Relaxed surfaces of ScAuLi (Cmcm)

Miller indices refer to the conventional cell with roughly a = 4.4 Å, b = 9.6 Å, c = 5.4 Å. A slab's termination, or an adsorbate's site, needn't be the most stable one. Unless it was free, the lattice is the bulk crystal's, which may come from another functional.

A (110) slab (8 Au, 8 Li and 8 Sc atoms), relaxed in r2SCAN+rVV10:
24
Lattice="5.1871 0 0 0 5.2482 0 0 0 30.8186" pbc="T T F"
Li 0.229 3.817 7.455
Sc 2.449 1.202 8.737
Au 3.328 3.826 9.114
Au 5.066 1.205 9.784
Sc 0.776 3.829 10.317
Li 3.305 2.517 11.44
Li 3.306 5.139 11.439
Sc 0.632 1.204 12.561
Au 1.527 3.828 13.032
Au 3.239 1.204 13.816
Sc 4.142 3.828 14.235
Li 1.467 2.517 15.409
Li 1.466 5.141 15.409
Sc 3.979 1.204 16.584
Au 4.882 3.828 17.002
Au 1.406 1.204 17.787
Sc 2.301 3.828 18.258
Li 4.815 2.515 19.379
Li 4.816 5.141 19.379
Sc 2.158 1.205 20.502
Au 3.055 3.829 21.034
Au 4.793 1.202 21.705
Sc 0.484 3.826 22.082
Li 2.705 1.193 23.364

A (110) slab (8 Au, 8 Li and 8 Sc atoms), relaxed in r2SCAN+rVV10 with the first 9 atoms held:
24
Lattice="5.1871 0 0 0 5.2482 0 0 0 29.6492" pbc="T T F"
Sc 0.642 1.312 12.599
Au 1.544 3.936 13.021
Au 3.249 1.312 13.818
Sc 4.152 3.936 14.24
Li 1.467 0 15.409
Li 1.467 2.624 15.409
Sc 3.969 1.312 16.579
Au 4.871 3.936 17.001
Au 1.389 1.312 17.798
Li 5.074 2.663 7.461
Li 5.074 5.21 7.461
Sc 2.476 1.312 8.838
Au 3.372 3.936 9.083
Au 5.095 1.312 9.79
Sc 0.787 3.936 10.285
Li 3.341 2.64 11.449
Li 3.341 5.232 11.449
Sc 2.271 3.936 18.249
Li 4.777 0 19.355
Li 4.777 2.624 19.355
Sc 2.064 1.312 20.548
Au 3.015 3.936 20.962
Au 4.686 1.312 21.606
Sc 0.424 3.936 22.063

A (001) slab (6 Au, 6 Li and 6 Sc atoms), relaxed in r2SCAN+rVV10 with the first 6 atoms held:
18
Lattice="4.3929 0 0 2.1965 4.6991 0 0 0 29.3326" pbc="T T F"
Li 0 0 12.698
Au 2.196 0.941 14.01
Sc 4.393 2.762 14.01
Li 0 0 15.322
Sc 2.196 1.937 16.634
Au 4.393 3.758 16.634
Li 4.393 0.09 7.105
Au 2.196 1.008 8.722
Sc 4.393 2.805 8.847
Li 2.196 4.682 9.953
Sc 2.196 1.933 11.394
Au 4.393 3.748 11.413
Li 2.196 4.674 18.04
Sc 4.393 2.771 19.232
Au 2.196 0.979 19.275
Li 4.393 0.061 20.795
Sc 2.196 1.882 21.847
Au 4.393 3.631 21.771

A (010) slab (6 Au, 6 Li and 6 Sc atoms), relaxed in r2SCAN+rVV10:
18
Lattice="4.3929 0 0 0 5.2482 0 0 0 28.9974" pbc="T T F"
Li 0 3.759 7.1
Au 2.196 3.791 8.652
Sc 2.196 1.169 9.344
Sc 0 3.795 10.27
Au 0 1.171 11.212
Li 2.196 2.483 12.114
Li 2.196 5.107 12.113
Au 0 3.795 13.11
Sc 0 1.171 14.095
Sc 2.196 3.795 14.902
Au 2.196 1.171 15.887
Li 0 2.483 16.885
Li 0 5.107 16.883
Au 2.196 3.795 17.786
Sc 2.196 1.17 18.728
Sc 0 3.793 19.654
Au 0 1.167 20.345
Li 2.196 1.134 21.897

A (130) slab (10 Au, 10 Li and 10 Sc atoms), relaxed in r2SCAN+rVV10:
30
Lattice="5.2482 0 0 0 8.0933 0 0 0 26.1208" pbc="T T F"
Au 1.312 4.927 7.708
Li 2.632 7.287 7.698
Li 5.24 7.287 7.698
Sc 1.312 2.148 7.785
Sc 3.936 4.284 8.393
Au 3.936 1.477 8.502
Au 1.312 0.327 9.933
Sc 1.312 5.586 10.277
Li 2.626 2.644 10.554
Li 5.246 2.644 10.554
Sc 3.936 7.803 10.745
Au 3.936 4.955 11.079
Au 1.312 3.875 12.62
Sc 1.312 1.003 12.701
Li 0 6.213 13.06
Li 2.624 6.213 13.06
Sc 3.936 3.33 13.42
Au 3.936 0.458 13.501
Au 1.312 7.471 15.042
Sc 1.312 4.624 15.376
Li 0.002 1.689 15.567
Li 2.622 1.689 15.567
Sc 3.936 6.84 15.844
Au 3.936 4.006 16.188
Au 1.312 2.856 17.619
Sc 1.312 0.049 17.728
Sc 3.936 2.185 18.335
Li 0.008 5.139 18.423
Li 2.616 5.139 18.423
Au 3.936 7.499 18.413

A (011) slab (10 Au, 10 Li and 10 Sc atoms), relaxed in r2SCAN+rVV10:
30
Lattice="4.3929 0 0 0 10.7643 0 0 0 25.4378" pbc="T T F"
Li 2.196 2.826 7.594
Au 0 4.419 7.769
Li 0 8.143 7.848
Sc 2.196 10.598 8.062
Sc 2.196 5.876 8.561
Au 0 1.418 8.702
Au 2.196 8.441 9.593
Sc 0 3.812 10.336
Li 2.196 1.687 10.366
Li 0 6.975 10.374
Sc 0 10.042 10.535
Au 2.196 5.409 11.202
Au 0 1.718 12.142
Sc 2.196 7.998 12.406
Li 2.196 0.265 12.719
Li 0 5.647 12.719
Sc 2.196 3.295 13.032
Au 0 9.575 13.295
Au 2.196 5.885 14.236
Sc 0 1.251 14.903
Li 0 4.318 15.064
Sc 0 7.481 15.102
Li 2.196 9.607 15.071
Au 2.196 2.852 15.845
Au 0 9.875 16.736
Sc 2.196 5.418 16.877
Sc 2.196 0.696 17.376
Li 0 3.15 17.59
Au 0 6.875 17.669
Li 2.196 8.467 17.844

A (100) slab (20 Au, 20 Li and 20 Sc atoms), relaxed in r2SCAN+rVV10:
60
Lattice="5.2482 0 0 0 18.7965 0 0 0 23.6859" pbc="T T F"
Li 1.396 0.747 7.112
Li 4.02 8.653 7.112
Li 1.396 10.145 7.112
Li 4.02 18.051 7.112
Sc 4.02 2.826 7.54
Sc 1.396 6.573 7.54
Sc 4.02 12.225 7.54
Sc 1.396 15.971 7.54
Au 1.396 3.734 7.603
Au 4.02 5.665 7.603
Au 1.396 13.132 7.603
Au 4.02 15.063 7.603
Au 4.02 0.927 9.533
Au 1.396 8.472 9.533
Au 4.02 10.325 9.533
Au 1.396 17.871 9.533
Sc 1.396 1.922 9.684
Li 0.084 4.7 9.673
Li 2.708 4.7 9.673
Sc 4.02 7.477 9.684
Sc 1.396 11.32 9.684
Li 0.084 14.098 9.673
Li 2.708 14.098 9.673
Sc 4.02 16.876 9.684
Li 0.084 0 11.82
Li 2.708 0 11.82
Sc 4.02 2.735 11.82
Au 1.396 3.759 11.82
Au 4.02 5.64 11.82
Sc 1.396 6.664 11.82
Li 0.084 9.399 11.82
Li 2.708 9.399 11.82
Sc 4.02 12.133 11.82
Au 1.396 13.157 11.82
Au 4.02 15.038 11.82
Sc 1.396 16.062 11.82
Sc 1.396 1.922 13.956
Li 0.084 4.7 13.967
Li 2.708 4.7 13.967
Sc 4.02 7.477 13.956
Sc 1.396 11.32 13.956
Li 0.084 14.098 13.967
Li 2.708 14.098 13.967
Sc 4.02 16.876 13.956
Au 4.02 0.927 14.107
Au 1.396 8.472 14.107
Au 4.02 10.325 14.107
Au 1.396 17.871 14.107
Au 1.396 3.734 16.037
Au 4.02 5.665 16.037
Au 1.396 13.132 16.037
Au 4.02 15.063 16.037
Sc 4.02 2.826 16.1
Sc 1.396 6.573 16.1
Sc 4.02 12.225 16.1
Sc 1.396 15.971 16.1
Li 1.396 0.747 16.528
Li 4.02 8.653 16.528
Li 1.396 10.145 16.528
Li 4.02 18.051 16.528
